Relaxed structures from a DFT study of rock-salt MgO; (111) film at +1% biaxial strain

They can include metastable forms, forms that only their symmetry keeps from distorting, and reference structures, such as a clean host or a free molecule. Many lattices were held, and may come from another functional. Learned potentials proposed many of the starting structures, and made any amorphous part.

A crystal, started in the rock salt structure (MgO), relaxed in PBEsol while clamped as a (111) film:
{"group": "R-3m", "cell": {"a": 3.007, "c": 7.267}, "sites": [["Mg", "3b", 0, 0, 0.5], ["O", "3a", 0, 0, 0]]}

A crystal, started in the rock salt structure (MgO), relaxed in r2SCAN+rVV10 while clamped as a (111) film:
{"group": "R-3m", "cell": {"a": 2.99, "c": 7.227}, "sites": [["Mg", "3b", 0, 0, 0.5], ["O", "3a", 0, 0, 0]]}

A crystal, started in the rock salt structure (MgO), relaxed in LDA while clamped as a (111) film:
{"group": "R-3m", "cell": {"a": 2.972, "c": 7.181}, "sites": [["Mg", "3b", 0, 0, 0.5], ["O", "3a", 0, 0, 0]]}
